Computed properties of Ag2CuSiTe4 (I-42m)

Ag2CuSiTe4 was built from Ag2CdSiTe4 (I-42m; itself a constructed crystal) by replacing Cd by Cu.

Method
Our DFT code relaxed the cell in r2SCAN, with our DFT code's soft PAW datasets, plane waves to 500 eV, Gaussian smearing of 0.1 eV. A copy was also relaxed with the hybrid HSE06 (our DFT code), PBEsol (our DFT code) and the machine-learned potential MACE-MPA-0.

Computing times, on virtual CPUs of a shared AMD EPYC server
Method | k-points | One run
r2SCAN (our DFT code) | 8×8×8 | 3 min on 1 CPU
PBEsol (our DFT code) | 8×8×8 | 2 min on 1 CPU
TM (VASP) | 8×8×8 | not given
r2SCAN+SOC (our DFT code) | 8×8×8 | 4.5 min on 2 CPUs
HSE06 (our DFT code) | 8×8×8 | 2.2 min on 16 CPUs
MACE-MPA-0 | n/a | under 1 s on 1 CPU
One run is the wall time to compute the 8-atom cell from scratch, at fixed geometry with those k-points, plus any analysis of its bands, orbitals and charges, which differs between methods.

HSE06 tends to make a metal's bands too wide and its moments too large, so a GGA is often nearer to measurement. The density of states is a broadened average over interpolated bands, and can be 20% or more from the value at the Fermi level itself.

Structure
The crystal is tetragonal (I-42m). Its primitive cell in JSON:
{"lattice_angstrom": [[-2.9686, 2.9686, 6.5134], [2.9686, -2.9686, 6.5134], [2.9686, 2.9686, -6.5134]], "species": ["Si", "Ag", "Ag", "Cu", "Te", "Te", "Te", "Te"], "fractional": [[0.5, 0.5, 0.0], [0.25, 0.75, 0.5], [0.75, 0.25, 0.5], [0.0, 0.0, 0.0], [0.1385, 0.6355, 0.0], [0.3645, 0.3645, 0.503], [0.6355, 0.1385, 0.0], [0.8615, 0.8615, 0.497]]}

Stability
At 0 K, r2SCAN finds no imaginary vibration at the zone centre.

Properties
Property | r2SCAN | HSE06 | PBEsol | MACE-MPA-0
Formation energy (eV/atom) | −0.093 | −0.138 | −0.022 | −0.101
Volume per atom (Å³) | 28.70 | 28.89 | 27.79 | 29.82
Bulk modulus (GPa) | n/a | n/a | n/a | 40
Density of states at E_F (states/eV per atom) | 0.50 | 0.43 | 0.47 | n/a
Highest phonon at Γ (cm⁻¹) | 320 | n/a | 319 | 302

It has no band gap in r2SCAN, and the states at the Fermi level are mainly Te p. It has none in HSE06 either.